Relaxed point defects in CuAlTeSe (I212121)

Each is one defect in a periodic cell, named by the atoms that it adds and removes. Nearby atoms may have rearranged, and its site needn't be the most stable one. Unless it was free, the lattice is the bulk crystal's, which may come from another functional.

Al in place of one Se atom (Al13Cu12Se11Te12, charge -3), loosely relaxed in r2SCAN:
48
Lattice="-2.9156 -8.7509 -5.7488 2.9156 -8.7509 5.7488 -11.6622 0 0" pbc="T T T"
Al -11.849 -7.156 -4.662
Cu -8.7 -10.176 -4.508
Cu -2.925 -10.184 -4.412
Al -5.808 -7.313 -4.412
Te -10.13 -11.64 -2.969
Te -4.327 -11.698 -2.893
Te -13.106 -8.781 -2.875
Te -7.346 -8.754 -2.856
Te -10.146 -5.918 -2.853
Te -4.325 -5.832 -2.851
Cu -2.909 -13.188 -1.364
Cu -8.652 -13.036 -1.387
Cu -2.859 -7.311 -1.361
Al -11.604 -4.394 -1.376
Al -11.701 -10.309 -1.343
Al -5.783 -10.182 -1.333
Al -5.859 -4.441 -1.301
Cu -8.787 -7.33 -1.25
Se -1.408 -5.815 -0.052
Se -1.482 -17.471 0.017
Se -4.373 -14.666 -0.007
Al -10.202 -14.113 -0.008
Se -7.191 -11.647 -0.042
Se -1.551 -11.649 0.031
Se -10.205 -8.925 -0.005
Se -4.371 -8.714 -0.007
Se -7.335 -5.814 0.042
Se -4.372 -3.004 -0.005
Se -10.205 -2.944 -0.007
Cu 0.039 -7.332 1.244
Al -8.706 -10.308 1.329
Al -2.961 -10.183 1.318
Al -2.886 -4.443 1.289
Cu -5.836 -13.189 1.352
Cu -0.09 -13.043 1.378
Cu -5.885 -7.315 1.35
Al -8.805 -4.394 1.361
Te -1.403 -8.755 2.847
Te 1.4 -5.918 2.84
Te -4.424 -5.828 2.839
Te -4.419 -11.698 2.878
Te -7.303 -8.785 2.863
Te 1.386 -11.636 2.955
Cu -5.817 -10.184 4.4
Al -2.941 -7.311 4.4
Cu -0.043 -10.174 4.498
Al -8.557 -7.156 4.649
Se -4.345 -8.723 5.721

Al in place of one Se atom (Al13Cu12Se11Te12, charge -2, atomic moments summing to 0.4 μB), loosely relaxed in r2SCAN:
48
Lattice="-2.9156 -8.7509 -5.7488 2.9156 -8.7509 5.7488 -11.6622 0 0" pbc="T T T"
Al -11.727 -7.224 -4.634
Cu -8.679 -10.212 -4.474
Cu -2.91 -10.203 -4.421
Al -5.817 -7.329 -4.421
Te -4.321 -11.691 -2.885
Te -10.151 -11.643 -2.946
Te -13.12 -8.757 -2.901
Te -4.291 -5.814 -2.934
Te -7.343 -8.753 -2.849
Te -10.139 -5.914 -2.837
Cu -2.917 -13.2 -1.368
Al -11.694 -10.257 -1.357
Cu -2.89 -7.293 -1.373
Al -11.628 -4.407 -1.358
Cu -8.677 -12.947 -1.308
Al -5.782 -10.176 -1.33
Al -5.832 -4.436 -1.344
Cu -8.762 -7.32 -1.246
Se -4.372 -14.67 -0.007
Al -10.205 -14.238 -0.005
Se -7.181 -11.607 0.011
Se -1.562 -11.608 -0.023
Se -10.205 -8.888 -0.006
Se -4.373 -8.707 -0.004
Se -7.289 -5.815 0.023
Se -1.455 -5.815 -0.034
Se -10.203 -2.966 -0.008
Se -4.373 -3.022 -0.005
Se -1.521 -0.031 0.014
Cu 0.017 -7.319 1.237
Cu -0.071 -12.948 1.302
Al -8.712 -10.255 1.343
Al -2.962 -10.177 1.318
Al -8.78 -4.407 1.343
Al -2.912 -4.434 1.331
Cu -5.826 -13.199 1.356
Cu -5.856 -7.292 1.367
Te -1.406 -8.753 2.838
Te 1.395 -5.912 2.822
Te -4.422 -11.693 2.872
Te 1.406 -11.638 2.931
Te -7.288 -8.758 2.89
Te -4.456 -5.808 2.922
Cu -5.83 -10.203 4.407
Al -2.93 -7.326 4.408
Cu -0.066 -10.213 4.463
Al -8.683 -7.223 4.622
Se -4.308 -8.781 5.723

Al in place of one Te atom (Al13Cu12Se12Te11, charge -1), loosely relaxed in r2SCAN:
48
Lattice="-2.9156 -8.7509 -5.7488 2.9156 -8.7509 5.7488 -11.6622 0 0" pbc="T T T"
Cu -8.782 -10.211 -4.461
Cu -2.977 -10.157 -4.45
Al -5.781 -7.308 -4.464
Al -11.78 -7.287 -4.345
Al -1.778 -8.736 -3.067
Te -4.311 -11.727 -2.922
Te -10.408 -11.392 -2.859
Te -7.315 -8.759 -2.917
Te -10.098 -5.798 -2.927
Te -4.151 -6.085 -2.827
Cu -8.861 -12.919 -1.451
Cu -2.868 -13.174 -1.364
Al -5.785 -10.223 -1.389
Al -5.707 -4.491 -1.374
Al -11.589 -4.352 -1.379
Cu -8.69 -7.241 -1.343
Al -11.995 -9.933 -1.108
Cu -1.961 -8.185 -0.651
Se -10.174 -14.551 -0.134
Se -7.254 -11.632 -0.054
Se -1.457 -5.756 -0.099
Se -7.274 -17.415 -0.006
Se -4.341 -14.632 -0.034
Se -10.086 -8.79 -0.015
Se -4.324 -8.842 0.009
Se -7.254 -5.767 0.015
Se -4.381 -2.955 -0.02
Se -10.219 -2.888 -0.017
Se -1.447 -11.782 0.074
Cu -0.052 -7.358 1.146
Cu 0.028 -13.268 1.348
Cu -5.778 -13.098 1.26
Al -2.891 -10.307 1.314
Al -8.694 -10.222 1.312
Cu -5.81 -7.308 1.289
Al -2.929 -4.395 1.301
Al -8.749 -4.294 1.319
Te 1.423 -11.687 2.829
Te -1.425 -8.735 2.811
Te -10.248 -5.879 2.769
Te -4.357 -11.747 2.907
Te -7.172 -8.795 2.87
Te -4.487 -5.783 2.857
Cu -5.734 -10.223 4.449
Cu -0.031 -10.226 4.371
Al -8.707 -7.273 4.359
Al -2.946 -7.266 4.397
Se 1.437 -8.719 5.626

Al in place of one Te atom (Al13Cu12Se12Te11, charge -3), relaxed in r2SCAN:
48
Lattice="-2.9156 -8.7509 -5.7488 2.9156 -8.7509 5.7488 -11.6622 0 0" pbc="T T T"
Cu -8.698 -10.258 -4.486
Cu -2.713 -10.172 -4.472
Al -5.798 -7.299 -4.42
Al -11.815 -7.609 -4.183
Te -10.105 -5.87 -2.977
Te -10.116 -11.678 -2.902
Te -4.273 -11.644 -2.926
Te -7.316 -8.774 -2.887
Al -1.871 -8.721 -2.861
Te -4.31 -5.856 -2.832
Al -11.86 -10 -1.646
Al -11.575 -4.47 -1.379
Al -5.84 -4.374 -1.374
Cu -8.768 -13.147 -1.327
Cu -2.883 -13.084 -1.311
Al -5.785 -10.225 -1.346
Cu -8.757 -7.287 -1.328
Cu -2.826 -7.318 -1.283
Se -10.171 -8.833 -0.065
Se -7.203 -17.489 -0.007
Se -10.145 -14.637 0.008
Se -4.336 -14.643 -0.031
Se -1.389 -11.678 0.002
Se -7.271 -11.629 -0.027
Se -4.409 -8.815 0.048
Se -7.262 -5.824 -0.019
Se -1.421 -5.794 0.016
Se -10.162 -3.025 -0.04
Se -4.321 -2.997 -0.041
Al -2.858 -10.262 1.248
Cu 0.028 -13.186 1.304
Cu -5.786 -13.102 1.281
Al -8.743 -10.183 1.302
Cu -5.845 -7.312 1.346
Cu 0.109 -7.313 1.253
Al -8.687 -4.379 1.328
Al -2.876 -4.392 1.35
Te -1.357 -8.768 2.792
Te -10.195 -11.71 2.866
Te -4.421 -11.622 2.855
Te -7.255 -8.759 2.922
Te -4.4 -5.868 2.882
Te 1.439 -5.833 2.868
Cu 0.024 -10.222 4.384
Al -2.869 -7.36 4.401
Cu -5.801 -10.183 4.478
Al -8.718 -7.251 4.483
Se 1.437 -8.718 5.714

Al in place of one Te atom (Al13Cu12Se12Te11, charge -2, atomic moments summing to 0.4 μB), loosely relaxed in r2SCAN:
48
Lattice="-2.9156 -8.7509 -5.7488 2.9156 -8.7509 5.7488 -11.6622 0 0" pbc="T T T"
Cu -8.782 -10.225 -4.471
Cu -2.952 -10.136 -4.411
Al -5.784 -7.294 -4.439
Al -11.79 -7.363 -4.255
Al -1.83 -8.68 -2.973
Te -4.318 -11.704 -2.9
Te -10.275 -11.536 -2.857
Te -7.328 -8.765 -2.922
Te -10.091 -5.788 -2.921
Te -4.201 -6.037 -2.801
Cu -2.869 -13.17 -1.36
Cu -8.807 -13.041 -1.414
Al -5.81 -10.219 -1.369
Al -5.749 -4.449 -1.406
Al -11.571 -4.33 -1.364
Al -12.009 -9.947 -1.334
Cu -8.717 -7.265 -1.346
Cu -1.963 -8.161 -0.599
Se -10.167 -14.6 -0.087
Se -10.132 -8.815 -0.063
Se -1.447 -5.697 -0.072
Se -7.268 -17.417 0.003
Se -4.346 -14.636 -0.03
Se -1.418 -11.769 0.023
Se -7.27 -11.643 -0.047
Se -4.391 -8.834 0.025
Se -7.269 -5.773 -0.019
Se -10.196 -2.88 0.005
Se -4.376 -2.949 -0.04
Cu -0.037 -7.337 1.127
Al -2.856 -10.275 1.234
Cu 0.008 -13.276 1.342
Cu -5.769 -13.082 1.277
Al -8.726 -10.206 1.284
Cu -5.847 -7.295 1.298
Al -2.924 -4.363 1.31
Al -8.715 -4.309 1.319
Te 1.431 -11.693 2.821
Te -1.398 -8.742 2.788
Te -10.245 -5.874 2.768
Te -4.35 -11.674 2.867
Te -7.213 -8.786 2.872
Te -4.442 -5.825 2.85
Cu -5.747 -10.2 4.446
Cu -0.007 -10.226 4.366
Al -8.722 -7.267 4.385
Al -2.917 -7.303 4.396
Se 1.428 -8.718 5.65

Al in place of one Cu atom (Al13Cu11Se12Te12, charge +2), loosely relaxed in r2SCAN:
48
Lattice="-2.9156 -8.7509 -5.7488 2.9156 -8.7509 5.7488 -11.6622 0 0" pbc="T T T"
Cu -2.944 -10.217 -4.454
Al -5.856 -7.362 -4.473
Al -11.635 -7.223 -4.47
Cu -8.75 -10.185 -4.445
Te -10.154 -11.652 -2.889
Te -4.298 -11.689 -2.877
Te -1.471 -8.79 -2.892
Te -7.359 -8.736 -2.87
Te -10.134 -5.831 -2.879
Te -4.358 -5.796 -2.896
Al -5.864 -10.243 -1.395
Al -11.637 -4.34 -1.391
Cu -2.924 -13.152 -1.3
Cu -8.764 -13.085 -1.296
Al -11.613 -10.265 -1.261
Cu -8.755 -7.279 -1.296
Al -2.919 -7.296 -1.346
Al -5.881 -4.323 -1.265
Se -7.308 -17.468 0.002
Se -1.427 -17.474 -0.013
Se -10.221 -14.607 -0.019
Se -4.37 -14.631 0.007
Se -1.459 -11.671 0.008
Se -7.267 -11.629 0.001
Se -10.193 -8.786 0.002
Se -4.34 -8.778 0.001
Se -7.301 -5.798 0.005
Se -1.488 -5.821 0.001
Se -10.221 -2.953 0.004
Se -4.377 -2.924 0.006
Cu -5.815 -13.125 1.299
Cu 0.051 -13.11 1.306
Al -8.726 -10.203 1.329
Cu -5.821 -7.253 1.303
Cu 0.014 -7.316 1.303
Al -8.761 -4.376 1.341
Al -2.84 -10.245 1.39
Al -2.987 -4.345 1.38
Te -4.437 -11.66 2.869
Te 1.395 -11.64 2.876
Te -7.206 -8.749 2.852
Te -1.387 -8.736 2.892
Te -4.454 -5.827 2.903
Te 1.385 -5.835 2.862
Cu -5.848 -10.209 4.449
Al -8.737 -7.293 4.376
Al -2.927 -7.293 4.429
Cu 0.002 -10.193 4.458

Al in place of one Cu atom (Al13Cu11Se12Te12, charge +1, atomic moments summing to 0.4 μB), loosely relaxed in r2SCAN:
48
Lattice="-2.9156 -8.7509 -5.7488 2.9156 -8.7509 5.7488 -11.6622 0 0" pbc="T T T"
Cu -8.751 -10.19 -4.459
Cu -2.946 -10.183 -4.428
Al -5.846 -7.351 -4.444
Al -11.65 -7.232 -4.442
Te -4.316 -11.681 -2.879
Te -10.152 -11.649 -2.887
Te -7.367 -8.754 -2.87
Te -1.51 -8.732 -2.857
Te -4.313 -5.859 -2.867
Te -10.135 -5.817 -2.871
Al -5.959 -10.351 -1.37
Al -11.535 -4.213 -1.371
Cu -8.802 -13.157 -1.337
Cu -2.908 -13.133 -1.315
Al -11.644 -10.237 -1.294
Cu -8.754 -7.281 -1.302
Al -5.844 -4.364 -1.294
Al -2.911 -7.299 -1.061
Se -7.279 -17.428 0.001
Se -10.237 -14.636 -0.018
Se -4.349 -14.624 -0.004
Se -7.366 -11.731 0.011
Se -1.45 -11.661 0.01
Se -4.523 -8.954 0.005
Se -10.202 -8.784 -0.008
Se -7.296 -5.799 0.001
Se -1.306 -5.638 -0.013
Se -4.374 -2.935 -0.008
Se -10.129 -2.84 0.026
Cu -5.818 -13.139 1.3
Cu 0.038 -13.135 1.322
Al -8.751 -10.215 1.315
Al -2.904 -10.248 1.345
Cu -5.839 -7.279 1.292
Cu 0.008 -7.289 1.288
Al -8.746 -4.36 1.331
Al -2.923 -4.347 1.328
Te -7.224 -8.762 2.847
Te -1.41 -8.736 2.844
Te -4.433 -5.83 2.846
Te -4.423 -11.687 2.875
Te 1.397 -11.638 2.87
Te 1.4 -5.83 2.856
Cu -5.772 -10.157 4.424
Cu -0.018 -10.185 4.427
Al -8.751 -7.311 4.377
Al -2.907 -7.27 4.404
Se 1.462 -8.729 5.729

One Cu vacancy (Al32Cu31Se32Te32, charge -1), relaxed in r2SCAN:
127
Lattice="-11.6622 0 11.4977 11.6622 0 11.4977 0 11.6679 11.4977" pbc="T T T"
Te 1.339 0.107 2.967
Se 1.472 2.99 5.718
Cu -2.878 1.426 7.045
Cu 2.884 1.498 7.044
Al 0.05 4.379 7.05
Te -4.313 0.005 8.627
Te 7.334 -0.001 8.626
Te -1.494 2.928 8.597
Te 4.314 2.917 8.625
Te 1.51 5.848 8.641
Al 0 1.459 10.143
Al -5.832 1.452 10.175
Al 5.831 1.469 10.173
Cu -2.901 4.373 10.177
Cu 2.917 4.382 10.198
Al 0.007 7.308 10.18
Se -7.288 0.039 11.513
Se -1.455 0.038 11.495
Se 4.365 0.032 11.489
Se 10.198 0.04 11.515
Se -4.366 2.888 11.491
Se 1.455 2.881 11.494
Se 7.288 2.882 11.51
Se -1.458 5.872 11.495
Se 4.374 5.871 11.51
Se 1.448 8.736 11.524
Al -2.917 1.459 12.827
Al 2.916 1.46 12.826
Cu -5.83 4.373 12.811
Cu 0 4.377 12.809
Cu 5.838 4.379 12.825
Al -2.907 7.302 12.835
Al 2.916 7.306 12.836
Al -8.772 1.423 12.881
Al 8.773 1.5 12.88
Cu 0.041 10.272 12.872
Te -4.43 0.008 14.378
Te 1.407 -0.001 14.373
Te -7.242 2.935 14.373
Te -1.408 2.92 14.374
Te 4.429 2.912 14.376
Te -4.425 5.836 14.366
Te 1.404 5.834 14.372
Te 7.243 5.83 14.388
Te -1.409 8.765 14.375
Te 4.418 8.754 14.389
Te 10.326 2.815 14.462
Cu -5.852 1.469 15.946
Cu -0.001 1.461 15.944
Cu 5.848 1.454 15.943
Al 8.794 4.337 15.88
Al -2.922 4.379 15.921
Al 2.917 4.376 15.914
Cu -5.831 7.296 15.932
Cu -0.007 7.301 15.94
Cu 5.831 7.292 15.945
Al 2.869 10.249 15.881
Al -8.736 4.392 15.957
Al -2.925 10.201 15.955
Se 7.306 2.947 17.246
Se 10.204 5.801 17.248
Se 1.457 8.786 17.246
Se 7.288 8.789 17.25
Se -1.469 11.601 17.214
Se 4.357 11.638 17.247
Se -4.378 2.954 17.253
Se 1.459 2.951 17.251
Se -7.268 5.832 17.259
Se -1.462 5.804 17.251
Se 4.373 5.797 17.25
Se -4.395 8.762 17.258
Al -0.049 10.209 18.547
Cu -2.919 1.462 18.569
Cu 2.919 1.459 18.57
Al -5.837 4.383 18.589
Al -0.005 4.375 18.584
Al 5.844 4.364 18.567
Cu -8.741 7.304 18.582
Cu -2.919 7.289 18.577
Cu 2.911 7.294 18.559
Cu 8.753 7.293 18.56
Al -5.826 10.208 18.59
Al 5.818 10.221 18.567
Te 1.507 0.007 20.132
Te -1.51 2.915 20.13
Te 4.328 2.92 20.123
Te -4.323 5.83 20.139
Te 1.511 5.83 20.125
Te 7.343 5.833 20.117
Te -1.512 8.741 20.137
Te -7.34 8.764 20.142
Te 4.319 8.752 20.115
Te 10.15 8.757 20.125
Te 1.495 11.661 20.092
Al -0.001 1.462 21.695
Cu -2.914 4.374 21.707
Cu 2.914 4.37 21.698
Al -5.832 7.295 21.676
Al -0.007 7.282 21.677
Al 5.831 7.294 21.661
Cu -8.754 10.221 21.712
Cu -2.92 10.208 21.697
Cu 2.899 10.218 21.67
Cu 8.747 10.22 21.698
Se 1.465 2.882 23.013
Se -1.448 5.852 23.02
Se 4.375 5.871 22.994
Se -4.375 8.716 23.009
Se 1.458 8.718 22.991
Se 7.286 8.717 22.993
Al -2.917 7.28 24.334
Al 2.908 7.289 24.333
Cu -5.838 10.208 24.325
Cu 0 10.21 24.308
Cu 5.832 10.217 24.307
Cu -0.037 4.326 24.369
Te 1.41 5.826 25.873
Te -1.406 8.751 25.871
Te 4.427 8.754 25.865
Te 7.242 11.656 25.868
Cu 0.003 7.288 27.441
Al -2.918 10.211 27.413
Al 2.921 10.209 27.419
Se 1.461 8.784 28.75
Se -1.46 11.637 28.748
Se 4.377 11.635 28.751
Al 0.004 10.213 30.083
